Relaxed structures: Pnna BiTaO4(010) on F-43m BN(110)

2 cells of BiTaO4(010) on 6 of BN(110), with [001] along [1-10]; the film is strained by +2.9% and −3.9% in the plane and −0.3% along its normal. The learned potential PET-MAD placed the film on the substrate, for up to three pairs of terminations. DFT then relaxed up to 6 Å on each side of the interface, with the rest of the substrate held and the rest of the film rigid, and the same atoms of each slab alone.

The strained slab of Pnna BiTaO4(010) alone (16 Bi, 64 O and 16 Ta atoms), relaxed in r2SCAN+rVV10:
96
Lattice="5.1061 0 0 0 10.8317 0 0 0 35.84" pbc="T T F"
Bi 4.451 2.98 6.742
Bi 4.451 8.395 6.743
O 3.869 4.885 7.288
O 3.869 10.3 7.288
O 2.638 2.301 7.39
O 2.638 7.717 7.39
O 0.821 0.691 8.649
O 0.268 3.259 8.612
O 0.821 6.107 8.649
O 0.267 8.675 8.612
Ta 4.445 5.102 9.146
Ta 4.445 10.518 9.146
Ta 1.943 2.304 9.205
Ta 1.943 7.72 9.205
O 3.381 1.119 9.843
O 2.874 3.844 9.795
O 3.381 6.534 9.843
O 2.874 9.259 9.795
O 0.106 4.608 10.916
O 0.106 10.024 10.916
O 1.111 1.939 10.995
O 1.111 7.355 10.995
Bi 1.736 0.017 12.061
Bi 4.537 2.725 12.056
Bi 1.736 5.433 12.061
Bi 4.537 8.141 12.056
O 0.136 0.866 13.209
O 1.033 3.575 13.206
O 0.136 6.282 13.209
O 1.033 8.991 13.206
O 3.159 2.06 14.322
O 3.112 4.768 14.323
O 3.159 7.476 14.322
O 3.112 10.184 14.323
Ta 4.414 0.551 14.986
Ta 1.859 3.259 14.988
Ta 4.414 5.967 14.986
Ta 1.859 8.675 14.988
O 0.518 2.098 15.649
O 0.647 4.806 15.648
O 0.518 7.514 15.649
O 0.647 10.222 15.648
O 3.582 0.851 16.769
O 2.692 3.555 16.767
O 3.582 6.267 16.769
O 2.692 8.971 16.767
Bi 4.29 2.7 17.916
Bi 1.985 5.412 17.922
Bi 4.29 8.116 17.916
Bi 1.985 10.828 17.922
O 2.688 1.857 19.066
O 3.584 4.561 19.069
O 2.688 7.273 19.066
O 3.584 9.977 19.069
O 0.619 0.65 20.182
O 0.552 3.36 20.185
O 0.619 6.066 20.182
O 0.552 8.776 20.185
Ta 1.862 2.168 20.848
Ta 4.414 4.877 20.846
Ta 1.862 7.584 20.848
Ta 4.414 10.292 20.846
O 3.089 0.636 21.51
O 3.188 3.341 21.512
O 3.089 6.052 21.51
O 3.188 8.757 21.512
O 1.027 1.865 22.627
O 0.139 4.577 22.63
O 1.027 7.281 22.627
O 0.139 9.993 22.63
Bi 1.736 0.017 23.782
Bi 4.537 2.725 23.777
Bi 1.736 5.433 23.782
Bi 4.537 8.141 23.777
O 0.05 0.789 24.835
O 0.05 6.205 24.835
O 1.067 3.544 24.91
O 1.067 8.96 24.91
O 2.889 1.618 25.989
O 3.389 4.318 26.027
O 2.889 7.034 25.989
O 3.389 9.734 26.027
Ta 4.345 0.427 26.639
Ta 4.345 5.843 26.639
Ta 1.834 3.045 26.679
Ta 1.834 8.461 26.679
O 0.323 2.07 27.153
O 0.898 4.897 27.236
O 0.323 7.485 27.153
O 0.898 10.313 27.236
O 3.611 0.426 28.431
O 3.611 5.842 28.431
O 2.397 3.251 28.541
O 2.397 8.667 28.541
Bi 1.825 5.141 29.12
Bi 1.825 10.557 29.12
